Relaxed point defects in Os10Ru2B15 (Cmcm)

Each is one defect in a periodic cell, named by the atoms that it adds and removes. Nearby atoms may have rearranged, and its site needn't be the most stable one. Unless it was free, the lattice is the bulk crystal's, which may come from another functional.

One interstitial H atom (B30HOs20Ru4), relaxed in r2SCAN with the lattice free:
55
Lattice="4.3673 -2.5214 0 -0.0003 -0.0003 24.2855 0.0004 -5.0423 -24.2854" pbc="T T T"
B 2.933 -6.715 -18.264
Os 1.458 -5.85 -16.799
B 2.918 -6.722 -15.355
B 1.458 -4.208 -15.356
Ru 0.002 -3.361 -13.946
B 1.457 -4.203 -12.533
B 0.002 -3.362 -11.758
Os 1.456 -4.204 -10.343
B 0.002 -3.364 -8.903
Os 1.458 -4.205 -7.502
Os 0.002 -1.682 -7.507
B 0.002 -3.364 -6.079
B 2.913 -3.363 -6.079
Os 1.458 -4.205 -4.658
Os 0.002 -1.682 -4.652
B 0.002 -3.364 -3.255
B 2.913 -3.364 -3.251
Os 1.456 -4.204 -1.815
Ru 0.002 -1.685 -1.812
B 0.002 -3.362 -0.399
B 2.914 -3.364 -0.406
B 1.457 -4.204 0.377
B 0.002 -1.684 0.371
B 2.915 -1.682 0.377
Ru 0.002 -3.361 1.785
Os 2.915 -3.364 1.789
Os 1.456 -0.843 1.789
B 1.458 -4.205 3.215
B 0.001 -1.683 3.219
B 2.914 -1.682 3.215
Os 0.005 -3.363 4.623
Os 2.91 -3.362 4.629
Os 1.458 -0.846 4.629
B 1.459 -4.228 6.022
B 4.349 -4.192 6.021
H 1.457 -2.523 7.14
Os 4.34 -5.903 7.493
Os 2.943 -3.382 7.487
B 4.365 -4.203 8.926
Os 2.914 -3.364 10.337
Os 1.456 -0.843 10.337
B 0.002 -1.685 11.759
B 2.913 -1.684 11.752
B 2.914 -3.365 12.535
B 1.456 -0.844 12.535
Ru 0.001 -1.686 13.938
Os 2.915 -1.683 13.942
B 2.913 -3.364 15.378
B 1.458 -0.843 15.378
Os 2.913 -1.684 16.784
B 1.458 -0.842 18.206
Os 2.912 -1.683 19.628
B 1.458 -0.843 21.035
Os 2.915 -1.683 22.47
B 1.456 -0.843 23.88
